Relaxed structures from a DFT study of N on S's site in free-standing monolayer 2H-WS2

They can include metastable forms and reference structures, such as a clean host or a free molecule. Learned potentials proposed many of the starting structures, and made any amorphous part.

A slab (NS161W81, charge +1), relaxed in r2SCAN+rVV10:
243
Lattice="28.5298 0 0 -14.2649 24.7075 0 0 0 19" pbc="T T F"
S 0 1.83 7.783
S 3.188 1.829 7.998
S 6.36 1.827 8.04
S 22.17 1.827 8.04
S 25.342 1.829 7.998
S -1.592 4.592 7.998
S 1.592 4.592 7.998
S 4.765 4.582 8.035
S 23.765 4.582 8.035
S -3.177 7.34 8.041
S 3.177 7.34 8.041
S 0 7.352 8.021
S -11.082 21.032 8.039
S 11.081 21.032 8.039
S 14.265 21.035 8.034
S -12.669 23.778 7.997
S -9.483 23.777 8.019
S 9.483 23.777 8.02
S 12.669 23.778 7.997
S 9.522 1.832 8.064
S 12.684 1.833 8.078
S 15.846 1.833 8.078
S 19.008 1.832 8.064
S 7.935 4.58 8.06
S 11.101 4.579 8.078
S 14.265 4.579 8.084
S 17.429 4.579 8.078
S 20.594 4.58 8.06
S 6.349 7.328 8.06
S 9.516 7.324 8.078
S 12.682 7.323 8.088
S 15.847 7.323 8.088
S 19.013 7.325 8.078
S 22.181 7.328 8.06
S -4.762 10.075 8.065
S -1.588 10.085 8.053
S 1.588 10.085 8.053
S 4.762 10.076 8.065
S 7.931 10.069 8.078
S 11.098 10.067 8.088
S 14.265 10.066 8.091
S 17.431 10.067 8.088
S 20.599 10.069 8.078
S -6.344 12.813 8.078
S -3.173 12.819 8.071
S 0 12.823 8.068
S 3.173 12.819 8.072
S 6.344 12.813 8.078
S 9.513 12.809 8.084
S 12.681 12.808 8.087
S 15.849 12.808 8.087
S 19.017 12.809 8.084
S 11.095 15.549 8.077
S 14.265 15.549 8.077
S 17.435 15.549 8.077
S -7.925 15.552 8.078
S -4.755 15.556 8.077
S -1.585 15.56 8.077
S 1.585 15.56 8.077
S 4.755 15.556 8.078
S 7.925 15.552 8.078
S -9.505 18.291 8.064
S -6.335 18.295 8.07
S -3.167 18.3 8.076
S 0 18.302 8.079
S 3.167 18.3 8.077
S 6.334 18.295 8.071
S 9.505 18.291 8.064
S 12.678 18.291 8.059
S 15.852 18.291 8.059
S -7.91 21.034 8.051
S -4.745 21.041 8.067
S -1.582 21.045 8.076
S 1.582 21.045 8.076
S 4.745 21.041 8.067
S 7.91 21.034 8.052
S -6.321 23.786 8.051
S -3.161 23.791 8.071
S 0 23.793 8.077
S 3.161 23.791 8.071
S 6.321 23.786 8.052
W 0 0.084 9.5
W -1.512 2.703 9.501
W 1.512 2.703 9.5
W 9.513 0 9.625
W 12.681 0.001 9.639
W 15.849 0.001 9.639
W 19.017 0 9.626
W 4.752 2.736 9.578
W 7.926 2.745 9.617
W 11.096 2.746 9.637
W 14.265 2.747 9.644
W 17.434 2.746 9.637
W 20.604 2.745 9.617
W 23.778 2.736 9.579
W -3.161 5.493 9.579
W 0 5.499 9.556
W 3.161 5.493 9.579
W 6.336 5.488 9.612
W 9.509 5.49 9.635
W 12.68 5.492 9.647
W 15.85 5.492 9.647
W 19.02 5.49 9.635
W 22.194 5.488 9.613
W -4.756 8.237 9.617
W -1.583 8.242 9.599
W 1.583 8.242 9.599
W 4.755 8.237 9.617
W 7.925 8.235 9.636
W 11.095 8.236 9.649
W 17.435 8.236 9.649
W 20.605 8.236 9.635
W -6.341 10.981 9.637
W -3.171 10.984 9.626
W 0 10.986 9.621
W 3.171 10.984 9.627
W 6.341 10.981 9.638
W 9.511 10.981 9.648
W 19.019 10.981 9.647
W -7.926 13.726 9.644
W -4.756 13.727 9.639
W -1.586 13.728 9.636
W 1.586 13.728 9.636
W 4.756 13.727 9.64
W 7.926 13.726 9.644
W 11.096 13.726 9.647
W 14.265 13.726 9.648
W 17.434 13.726 9.647
W -9.511 16.471 9.637
W -6.34 16.47 9.639
W -3.17 16.471 9.641
W 0 16.472 9.641
W 3.17 16.471 9.641
W 6.34 16.47 9.639
W 9.511 16.471 9.637
W 12.68 16.472 9.635
W 15.85 16.472 9.635
W -11.094 19.216 9.616
W -7.923 19.214 9.625
W -4.754 19.216 9.635
W -1.585 19.217 9.641
W 1.585 19.217 9.641
W 4.754 19.216 9.635
W 7.923 19.214 9.625
W 11.094 19.216 9.616
W 14.265 19.222 9.611
W -12.674 21.969 9.578
W -9.503 21.961 9.598
W -6.336 21.96 9.619
W -3.168 21.962 9.635
W 0 21.963 9.64
W 3.168 21.962 9.635
W 6.336 21.96 9.62
W 9.503 21.961 9.598
W 12.674 21.969 9.578
W -11.087 24.703 9.555
W -7.92 24.702 9.598
W 7.92 24.702 9.598
W 11.087 24.703 9.555
W 14.265 8.236 9.653
W 12.68 10.981 9.653
W 15.85 10.981 9.653
N 0 1.83 10.449
S 3.115 1.827 11.094
S 25.415 1.827 11.095
S -1.555 4.529 11.095
S 1.555 4.529 11.095
S 4.732 4.562 11.147
S 23.798 4.562 11.147
S 0 7.31 11.147
S 14.265 21.073 11.146
S -12.705 23.842 11.094
S -9.519 23.798 11.146
S 9.519 23.798 11.146
S 12.705 23.842 11.094
S 6.324 1.824 11.158
S 9.502 1.829 11.19
S 12.677 1.83 11.203
S 15.853 1.83 11.203
S 19.028 1.829 11.19
S 22.206 1.824 11.158
S 7.913 4.57 11.184
S 11.089 4.574 11.203
S 14.265 4.575 11.21
S 17.441 4.574 11.203
S 20.617 4.571 11.184
S -3.157 7.31 11.159
S 3.157 7.31 11.159
S 6.33 7.313 11.184
S 9.503 7.317 11.203
S 12.678 7.319 11.213
S 15.852 7.319 11.213
S 19.026 7.317 11.203
S 22.2 7.313 11.184
S -4.75 10.06 11.19
S -1.582 10.06 11.178
S 1.582 10.06 11.178
S 4.75 10.06 11.19
S 7.921 10.062 11.204
S 11.093 10.065 11.214
S 14.265 10.066 11.217
S 17.437 10.065 11.213
S 20.609 10.062 11.203
S -6.339 12.809 11.204
S -3.169 12.808 11.197
S 0 12.807 11.194
S 3.169 12.808 11.197
S 6.339 12.809 11.204
S 9.509 12.812 11.21
S 12.68 12.814 11.213
S 15.85 12.814 11.213
S 19.021 12.812 11.21
S -7.926 15.559 11.203
S -4.756 15.556 11.203
S -1.585 15.555 11.203
S 1.585 15.555 11.203
S 4.756 15.556 11.203
S 7.926 15.559 11.203
S 11.096 15.562 11.203
S 14.265 15.564 11.202
S 17.434 15.562 11.203
S -9.513 18.309 11.189
S -6.343 18.305 11.196
S -3.172 18.303 11.202
S 0 18.302 11.204
S 3.172 18.303 11.202
S 6.343 18.305 11.197
S 9.513 18.309 11.189
S 12.682 18.315 11.183
S 15.848 18.315 11.183
S -4.759 21.049 11.193
S -1.586 21.048 11.202
S 1.586 21.048 11.202
S 4.758 21.049 11.193
S -11.098 21.064 11.157
S -7.929 21.052 11.177
S 7.929 21.052 11.177
S 11.098 21.064 11.157
S -6.346 23.793 11.177
S -3.174 23.793 11.196
S 0 23.793 11.203
S 3.174 23.793 11.197
S 6.346 23.793 11.177

A slab (NS71W36, net moment 1 μB), relaxed in rev-vdW-DF2:
108
Lattice="19.0394 0 0 -9.5197 16.4886 0 0 0 19" pbc="T T F"
S 0 1.832 7.807
S 3.182 1.833 7.995
S 6.352 1.832 8.028
S 9.52 1.834 8.038
S 12.688 1.832 8.028
S 15.857 1.833 7.995
S -1.592 4.587 7.995
S 1.592 4.587 7.995
S 4.764 4.583 8.025
S 7.935 4.581 8.04
S 11.105 4.581 8.04
S 14.275 4.583 8.025
S -3.176 7.333 8.028
S 0 7.342 8.013
S 3.176 7.333 8.028
S 6.348 7.329 8.04
S 9.52 7.328 8.044
S 12.691 7.329 8.04
S -4.761 10.076 8.038
S -1.588 10.08 8.032
S 1.588 10.08 8.032
S 4.761 10.075 8.038
S 7.933 10.074 8.04
S 11.106 10.075 8.04
S -6.343 12.82 8.028
S -3.17 12.822 8.032
S 0 12.824 8.034
S 3.17 12.822 8.032
S 6.343 12.82 8.028
S 9.52 12.819 8.025
S -7.93 15.564 7.995
S -4.748 15.566 8.013
S -1.583 15.571 8.032
S 1.583 15.571 8.032
S 4.748 15.566 8.013
S 7.93 15.564 7.995
W 0 0.083 9.521
W -1.515 2.707 9.521
W 1.515 2.706 9.521
W 3.172 0.001 9.569
W 6.344 -0.001 9.601
W 9.52 0 9.61
W 12.695 -0.001 9.601
W 15.867 0.001 9.569
W 4.751 2.745 9.589
W 7.93 2.747 9.612
W 11.109 2.747 9.612
W 14.289 2.745 9.589
W -3.166 5.49 9.589
W 0 5.495 9.569
W 3.166 5.49 9.589
W 6.342 5.494 9.611
W 9.52 5.495 9.618
W 12.697 5.494 9.611
W -4.757 8.242 9.612
W -1.584 8.243 9.601
W 1.584 8.242 9.601
W 4.757 8.242 9.612
W 7.932 8.245 9.618
W 11.107 8.245 9.618
W -6.347 10.995 9.612
W -3.174 10.992 9.61
W 0 10.992 9.609
W 3.173 10.992 9.61
W 6.347 10.995 9.612
W 9.52 10.997 9.611
W -4.76 13.743 9.601
W -1.587 13.741 9.609
W 1.587 13.741 9.609
W 4.76 13.743 9.601
W -7.935 13.75 9.589
W 7.935 13.75 9.589
N 0 1.832 10.515
S 3.115 1.832 11.131
S 15.925 1.832 11.131
S -1.558 4.529 11.131
S 1.558 4.529 11.131
S -7.963 15.623 11.131
S 7.963 15.623 11.131
S 6.33 1.83 11.176
S 9.52 1.831 11.187
S 12.71 1.83 11.176
S 4.742 4.57 11.171
S 7.928 4.577 11.189
S 11.112 4.577 11.189
S 14.297 4.57 11.171
S -3.163 7.315 11.176
S 0 7.312 11.167
S 3.163 7.315 11.176
S 6.341 7.325 11.189
S 9.52 7.328 11.193
S 12.698 7.325 11.189
S -4.759 10.077 11.187
S -1.586 10.072 11.182
S 1.586 10.072 11.182
S 4.759 10.077 11.187
S 7.933 10.083 11.189
S 11.106 10.083 11.189
S -6.353 12.84 11.176
S -3.177 12.828 11.182
S 0 12.824 11.184
S 3.177 12.828 11.182
S 6.353 12.84 11.176
S 9.52 12.845 11.171
S -4.774 15.581 11.167
S -1.591 15.574 11.182
S 1.591 15.574 11.182
S 4.774 15.581 11.167

A slab (NS161W81, net moment 1 μB), relaxed in r2SCAN+rVV10:
243
Lattice="28.5298 0 0 -14.2649 24.7075 0 0 0 19" pbc="T T F"
S 0 1.83 7.801
S 3.18 1.831 7.995
S 6.347 1.829 8.037
S 22.183 1.829 8.037
S 25.35 1.831 7.995
S -1.591 4.583 7.995
S 1.591 4.583 7.995
S 4.76 4.579 8.032
S 23.77 4.578 8.032
S -3.173 7.327 8.037
S 0 7.337 8.02
S 3.173 7.328 8.037
S -1.587 10.074 8.049
S 1.587 10.075 8.049
S -11.09 21.041 8.037
S -7.918 21.041 8.049
S 7.918 21.041 8.049
S 11.09 21.041 8.037
S 14.265 21.041 8.032
S -12.676 23.783 7.995
S -9.495 23.784 8.02
S -6.332 23.79 8.049
S 6.332 23.79 8.049
S 9.495 23.784 8.02
S 12.676 23.783 7.995
S 9.513 1.831 8.058
S 12.681 1.831 8.067
S 15.849 1.831 8.067
S 19.017 1.831 8.058
S 7.928 4.577 8.054
S 11.096 4.577 8.067
S 14.265 4.577 8.07
S 17.434 4.576 8.067
S 20.602 4.576 8.055
S 6.342 7.323 8.055
S 9.511 7.322 8.067
S 12.68 7.321 8.072
S 15.849 7.321 8.072
S 19.019 7.321 8.066
S 22.187 7.323 8.054
S -4.757 10.068 8.058
S 4.757 10.068 8.058
S 7.927 10.067 8.067
S 11.096 10.066 8.072
S 14.265 10.066 8.074
S 17.434 10.066 8.072
S 20.603 10.067 8.067
S -6.341 12.812 8.067
S -3.171 12.814 8.063
S 0 12.816 8.06
S 3.171 12.814 8.063
S 6.341 12.812 8.067
S 9.511 12.811 8.071
S 12.68 12.811 8.072
S 15.85 12.811 8.072
S 19.019 12.811 8.07
S -7.925 15.555 8.067
S -4.755 15.556 8.067
S -1.585 15.558 8.066
S 1.585 15.558 8.066
S 4.755 15.556 8.067
S 7.925 15.555 8.067
S 11.095 15.555 8.067
S 14.265 15.555 8.067
S 17.435 15.555 8.067
S -9.509 18.299 8.058
S -6.338 18.299 8.063
S -3.169 18.301 8.066
S 0 18.302 8.068
S 3.169 18.301 8.066
S 6.338 18.299 8.063
S 9.509 18.299 8.058
S 12.679 18.298 8.055
S 15.851 18.299 8.055
S -4.751 21.045 8.06
S -1.584 21.047 8.066
S 1.584 21.047 8.066
S 4.751 21.045 8.06
S -3.167 23.792 8.063
S 0 23.793 8.067
S 3.167 23.792 8.063
W 0 0.086 9.505
W -1.51 2.702 9.505
W 1.51 2.702 9.505
W 3.167 0.002 9.558
W 6.336 -0.001 9.598
W 9.508 0 9.619
W 12.679 0 9.628
W 15.851 0 9.629
W 19.022 0 9.62
W 22.194 -0.001 9.598
W 25.363 0.002 9.558
W 4.743 2.741 9.581
W 7.919 2.744 9.613
W 11.092 2.745 9.627
W 14.265 2.745 9.631
W 17.437 2.745 9.627
W 20.611 2.744 9.613
W 23.786 2.741 9.581
W -3.16 5.483 9.581
W 0 5.487 9.558
W 3.16 5.483 9.581
W 6.333 5.487 9.609
W 9.506 5.489 9.626
W 12.679 5.49 9.633
W 15.851 5.49 9.633
W 19.023 5.489 9.626
W 22.197 5.487 9.609
W -4.751 8.231 9.613
W -1.582 8.233 9.598
W 1.582 8.233 9.598
W 4.75 8.231 9.613
W 7.922 8.234 9.626
W 11.093 8.235 9.633
W 14.265 8.235 9.636
W 17.437 8.235 9.633
W 20.608 8.234 9.626
W -6.338 10.979 9.627
W -3.169 10.979 9.619
W 0 10.98 9.615
W 3.169 10.979 9.62
W 6.338 10.979 9.627
W 9.509 10.98 9.633
W 12.68 10.981 9.636
W 15.85 10.981 9.636
W 19.021 10.98 9.633
W -7.925 13.726 9.631
W -4.755 13.726 9.628
W -1.585 13.726 9.626
W 1.585 13.726 9.626
W 4.755 13.726 9.629
W 7.925 13.726 9.631
W 11.095 13.728 9.633
W 14.265 13.728 9.633
W 17.435 13.728 9.633
W -9.511 16.474 9.627
W -6.34 16.472 9.628
W -3.17 16.472 9.629
W 0 16.471 9.63
W 3.17 16.472 9.629
W 6.341 16.472 9.629
W 9.511 16.474 9.627
W 12.68 16.476 9.626
W 15.85 16.476 9.626
W -11.097 19.223 9.613
W -7.926 19.219 9.619
W -4.756 19.217 9.626
W -1.585 19.217 9.63
W 1.585 19.217 9.63
W 4.756 19.217 9.626
W 7.926 19.219 9.62
W 11.097 19.223 9.613
W 14.265 19.225 9.609
W -12.682 21.974 9.581
W -9.511 21.966 9.598
W -6.341 21.963 9.615
W -3.171 21.963 9.626
W 0 21.963 9.629
W 3.171 21.963 9.626
W 6.341 21.963 9.615
W 9.511 21.966 9.598
W 12.682 21.974 9.581
N 0 1.83 10.495
S 3.105 1.831 11.106
S 25.425 1.831 11.107
S -1.553 4.519 11.107
S 1.553 4.519 11.106
S 0 7.298 11.148
S -12.713 23.848 11.106
S -9.53 23.804 11.148
S 9.53 23.804 11.148
S 12.713 23.848 11.107
S 6.316 1.828 11.16
S 9.499 1.83 11.182
S 12.677 1.83 11.191
S 15.853 1.83 11.192
S 19.031 1.83 11.183
S 22.214 1.828 11.16
S 4.731 4.562 11.152
S 7.912 4.57 11.179
S 11.089 4.574 11.191
S 14.265 4.574 11.195
S 17.441 4.574 11.191
S 20.618 4.57 11.179
S 23.799 4.562 11.152
S -3.156 7.301 11.16
S 3.156 7.301 11.16
S 6.329 7.312 11.179
S 9.503 7.317 11.191
S 12.678 7.319 11.197
S 15.852 7.319 11.197
S 19.026 7.317 11.191
S 22.201 7.312 11.179
S -4.749 10.057 11.182
S -1.582 10.054 11.173
S 1.582 10.054 11.173
S 4.749 10.057 11.183
S 7.92 10.062 11.191
S 11.093 10.065 11.197
S 14.265 10.066 11.199
S 17.437 10.065 11.197
S 20.61 10.062 11.191
S -6.338 12.809 11.191
S -3.168 12.806 11.187
S 0 12.805 11.185
S 3.168 12.806 11.187
S 6.338 12.809 11.192
S 9.509 12.812 11.195
S 12.68 12.814 11.197
S 15.85 12.814 11.197
S 19.021 12.812 11.195
S -7.926 15.559 11.191
S -4.756 15.556 11.191
S -1.585 15.554 11.191
S 1.585 15.554 11.191
S 4.756 15.556 11.192
S 7.926 15.559 11.192
S 11.096 15.563 11.191
S 14.265 15.564 11.191
S 17.434 15.563 11.191
S -9.515 18.312 11.182
S -6.344 18.306 11.187
S -3.172 18.303 11.191
S 0 18.302 11.192
S 3.172 18.303 11.191
S 6.344 18.306 11.187
S 9.515 18.312 11.183
S 12.682 18.316 11.179
S 15.848 18.316 11.179
S -1.587 21.048 11.191
S 1.587 21.048 11.191
S -11.105 21.069 11.16
S -7.934 21.056 11.173
S -4.76 21.05 11.185
S 4.76 21.05 11.185
S 7.934 21.056 11.173
S 11.105 21.069 11.16
S 14.265 21.075 11.152
S -6.352 23.796 11.173
S -3.175 23.794 11.187
S 0 23.793 11.191
S 3.175 23.794 11.187
S 6.352 23.796 11.173

A slab (NS71W36, charge -1), relaxed in rev-vdW-DF2:
108
Lattice="19.0394 0 0 -9.5197 16.4886 0 0 0 19" pbc="T T F"
S 0 1.832 7.805
S 3.173 1.84 7.993
S 6.346 1.833 8.029
S 9.52 1.833 8.042
S 12.693 1.833 8.029
S 15.866 1.84 7.992
S -1.593 4.577 7.992
S 1.594 4.577 7.993
S 4.766 4.584 8.025
S 7.935 4.58 8.043
S 11.105 4.58 8.043
S 14.273 4.584 8.025
S -3.174 7.328 8.029
S 0 7.333 8.016
S 3.174 7.328 8.029
S 6.347 7.33 8.043
S 9.52 7.328 8.048
S 12.692 7.33 8.043
S -4.761 10.076 8.042
S -1.587 10.077 8.037
S 1.587 10.077 8.037
S 4.761 10.076 8.042
S 7.932 10.075 8.043
S 11.107 10.075 8.043
S -6.347 12.824 8.029
S -3.173 12.824 8.037
S 0 12.824 8.039
S 3.173 12.823 8.037
S 6.347 12.824 8.029
S 9.52 12.817 8.025
S -7.94 15.569 7.993
S -4.756 15.571 8.016
S -1.586 15.573 8.037
S 1.585 15.573 8.037
S 4.756 15.57 8.016
S 7.94 15.568 7.992
W 0 0.1 9.52
W -1.5 2.698 9.52
W 1.499 2.698 9.521
W 3.161 0.007 9.569
W 6.338 0.001 9.603
W 9.52 0 9.613
W 12.701 0.001 9.603
W 15.878 0.007 9.569
W 7.927 2.745 9.614
W 11.112 2.745 9.614
W 4.747 2.75 9.591
W 14.292 2.75 9.591
W 0 5.483 9.569
W 3.169 5.484 9.591
W 6.343 5.494 9.613
W 9.52 5.494 9.621
W 12.697 5.494 9.613
W 15.871 5.484 9.591
W -4.754 8.241 9.614
W -1.584 8.237 9.603
W 1.584 8.237 9.603
W 4.754 8.241 9.614
W 7.931 8.245 9.621
W 11.108 8.245 9.621
W -6.347 10.999 9.614
W -3.173 10.992 9.614
W 0 10.991 9.612
W 3.173 10.992 9.613
W 6.347 10.999 9.614
W 9.52 10.997 9.613
W -4.765 13.747 9.603
W -1.588 13.741 9.613
W 1.588 13.741 9.612
W 4.765 13.747 9.603
W 7.941 13.75 9.591
W 11.098 13.75 9.591
N -0.001 1.832 10.571
S 3.101 1.841 11.136
S 15.938 1.84 11.136
S -1.558 4.513 11.136
S 1.558 4.513 11.136
S -7.977 15.631 11.136
S 7.976 15.631 11.136
S 6.323 1.832 11.18
S 9.52 1.831 11.188
S 12.717 1.832 11.179
S 4.742 4.57 11.174
S 7.927 4.576 11.191
S 11.113 4.576 11.191
S 14.297 4.57 11.173
S -3.161 7.308 11.179
S 0 7.298 11.167
S 3.161 7.308 11.18
S 6.34 7.325 11.191
S 9.52 7.328 11.195
S 12.7 7.325 11.191
S -4.759 10.077 11.189
S -1.585 10.068 11.184
S 1.585 10.068 11.184
S 4.759 10.077 11.188
S 7.933 10.084 11.191
S 11.107 10.084 11.191
S -6.358 12.845 11.18
S -3.18 12.83 11.184
S 0 12.825 11.187
S 3.18 12.83 11.184
S 6.358 12.845 11.179
S 9.52 12.845 11.173
S -4.786 15.588 11.167
S -1.595 15.576 11.184
S 1.595 15.576 11.184
S 4.786 15.587 11.167

A slab (NS161W81, charge -1), relaxed in r2SCAN+rVV10:
243
Lattice="28.5298 0 0 -14.2649 24.7075 0 0 0 19" pbc="T T F"
S 0 1.83 7.797
S 3.171 1.838 7.99
S 6.34 1.831 8.036
S 22.189 1.831 8.036
S 25.359 1.838 7.99
S -1.592 4.572 7.99
S 1.592 4.572 7.99
S 4.763 4.58 8.029
S 23.767 4.58 8.029
S -3.171 7.321 8.036
S 0 7.326 8.021
S 3.171 7.321 8.036
S -11.095 21.046 8.036
S 11.095 21.046 8.036
S 14.265 21.038 8.029
S -12.686 23.788 7.99
S -9.505 23.79 8.021
S 9.505 23.79 8.021
S 12.686 23.788 7.99
S 9.51 1.83 8.062
S 12.68 1.83 8.073
S 15.85 1.83 8.073
S 19.02 1.83 8.062
S 7.928 4.575 8.057
S 11.096 4.575 8.072
S 14.265 4.575 8.076
S 17.434 4.575 8.072
S 20.602 4.575 8.057
S 6.341 7.323 8.057
S 9.51 7.321 8.072
S 12.68 7.321 8.078
S 15.85 7.321 8.078
S 19.019 7.321 8.071
S 22.188 7.323 8.057
S -4.755 10.066 8.062
S -1.586 10.069 8.053
S 1.586 10.069 8.053
S 4.755 10.066 8.062
S 7.925 10.067 8.072
S 11.095 10.066 8.078
S 14.265 10.066 8.08
S 17.435 10.066 8.078
S 20.605 10.067 8.072
S -6.34 12.812 8.073
S -3.17 12.813 8.068
S 0 12.814 8.065
S 3.17 12.813 8.068
S 6.34 12.812 8.073
S 9.51 12.811 8.076
S 12.68 12.811 8.078
S 15.85 12.811 8.078
S 19.02 12.812 8.076
S -7.925 15.557 8.073
S -4.755 15.557 8.073
S -1.585 15.558 8.072
S 1.585 15.558 8.072
S 4.755 15.557 8.073
S 7.925 15.557 8.073
S 11.094 15.556 8.072
S 14.265 15.556 8.071
S 17.436 15.556 8.072
S -9.51 18.302 8.063
S -6.339 18.301 8.068
S -3.169 18.302 8.072
S 0 18.302 8.074
S 3.169 18.302 8.072
S 6.339 18.301 8.068
S 9.51 18.302 8.062
S 12.678 18.299 8.057
S 15.851 18.299 8.057
S -7.923 21.045 8.053
S -4.753 21.046 8.065
S -1.584 21.047 8.072
S 1.584 21.047 8.072
S 4.753 21.046 8.065
S 7.923 21.045 8.053
S -6.337 23.792 8.053
S -3.169 23.792 8.068
S 0 23.792 8.073
S 3.169 23.792 8.068
S 6.337 23.792 8.053
W 0 0.104 9.502
W -1.495 2.694 9.502
W 1.495 2.693 9.502
W 3.155 0.009 9.556
W 6.328 0.002 9.6
W 9.504 0 9.623
W 12.678 -0.001 9.634
W 15.852 -0.001 9.634
W 19.026 0 9.623
W 22.202 0.002 9.6
W 25.375 0.009 9.556
W 4.739 2.748 9.581
W 7.913 2.742 9.615
W 11.09 2.743 9.632
W 14.265 2.744 9.636
W 17.44 2.743 9.631
W 20.616 2.742 9.615
W 23.791 2.748 9.581
W -3.164 5.475 9.581
W 0 5.473 9.556
W 3.164 5.476 9.581
W 6.333 5.487 9.611
W 9.505 5.488 9.63
W 12.678 5.489 9.638
W 15.852 5.489 9.638
W 19.025 5.488 9.629
W 22.197 5.487 9.611
W -4.746 8.227 9.615
W -1.581 8.224 9.599
W 1.581 8.224 9.6
W 4.746 8.227 9.616
W 7.92 8.233 9.63
W 11.092 8.234 9.638
W 14.265 8.235 9.641
W 17.438 8.234 9.638
W 20.61 8.233 9.629
W -6.336 10.978 9.631
W -3.167 10.976 9.623
W 0 10.976 9.619
W 3.167 10.976 9.623
W 6.336 10.978 9.632
W 9.507 10.981 9.638
W 12.679 10.982 9.641
W 15.851 10.982 9.641
W 19.022 10.981 9.638
W -7.924 13.727 9.636
W -4.753 13.725 9.634
W -1.584 13.724 9.631
W 1.584 13.724 9.631
W 4.753 13.725 9.634
W 7.924 13.727 9.637
W 11.094 13.729 9.638
W 14.265 13.729 9.638
W 17.436 13.729 9.638
W -9.511 16.477 9.632
W -6.34 16.474 9.634
W -3.17 16.472 9.635
W 0 16.471 9.635
W 3.17 16.472 9.635
W 6.34 16.474 9.634
W 9.511 16.477 9.632
W 12.68 16.477 9.63
W 15.85 16.477 9.63
W -11.098 19.229 9.616
W -7.928 19.222 9.623
W -4.756 19.219 9.631
W -1.585 19.217 9.635
W 1.585 19.217 9.635
W 4.757 19.219 9.631
W 7.928 19.222 9.623
W 11.098 19.229 9.615
W 14.265 19.225 9.611
W -12.69 21.975 9.581
W -9.518 21.972 9.6
W -6.345 21.965 9.619
W -3.172 21.963 9.631
W 0 21.962 9.635
W 3.172 21.963 9.631
W 6.345 21.965 9.619
W 9.518 21.972 9.6
W 12.69 21.975 9.581
N 0 1.83 10.546
S 3.091 1.839 11.111
S 25.439 1.839 11.111
S -1.553 4.503 11.11
S 1.553 4.503 11.111
S 0 7.282 11.147
S -9.544 23.812 11.148
S 9.544 23.812 11.148
S -12.727 23.857 11.11
S 12.727 23.857 11.111
S 6.306 1.83 11.163
S 9.494 1.829 11.186
S 12.675 1.829 11.196
S 15.855 1.829 11.196
S 19.036 1.829 11.185
S 22.224 1.83 11.163
S 4.731 4.562 11.154
S 7.909 4.569 11.181
S 11.087 4.572 11.195
S 14.265 4.573 11.2
S 17.443 4.572 11.195
S 20.621 4.569 11.181
S 23.799 4.562 11.154
S -3.153 7.291 11.163
S 3.153 7.291 11.163
S 6.326 7.31 11.181
S 9.501 7.316 11.195
S 12.677 7.318 11.201
S 15.853 7.318 11.201
S 19.029 7.316 11.194
S 22.203 7.31 11.181
S -1.581 10.046 11.175
S 1.581 10.046 11.176
S -4.746 10.053 11.185
S 4.746 10.053 11.186
S 7.918 10.061 11.195
S 11.091 10.065 11.201
S 14.265 10.066 11.203
S 17.439 10.065 11.201
S 20.612 10.061 11.195
S -6.336 12.808 11.196
S -3.167 12.803 11.191
S 0 12.801 11.189
S 3.167 12.803 11.192
S 6.336 12.808 11.196
S 9.508 12.813 11.2
S 12.679 12.815 11.201
S 15.851 12.815 11.201
S 19.022 12.813 11.2
S -7.926 15.561 11.196
S -4.755 15.556 11.196
S -1.585 15.553 11.196
S 1.585 15.553 11.196
S 4.755 15.556 11.196
S 7.926 15.561 11.196
S 11.096 15.565 11.195
S 14.265 15.567 11.195
S 17.434 15.565 11.195
S -9.517 18.316 11.186
S -6.346 18.308 11.192
S -3.173 18.304 11.196
S 0 18.302 11.198
S 3.173 18.304 11.196
S 6.346 18.309 11.192
S 9.517 18.316 11.185
S 12.682 18.319 11.181
S 15.847 18.319 11.181
S -1.588 21.049 11.196
S 1.588 21.049 11.196
S -11.112 21.077 11.163
S -7.94 21.061 11.176
S -4.764 21.052 11.189
S 4.764 21.052 11.189
S 7.94 21.061 11.176
S 11.112 21.077 11.163
S 14.265 21.075 11.154
S -6.36 23.799 11.176
S -3.179 23.794 11.192
S 0 23.793 11.196
S 3.179 23.794 11.192
S 6.36 23.799 11.176
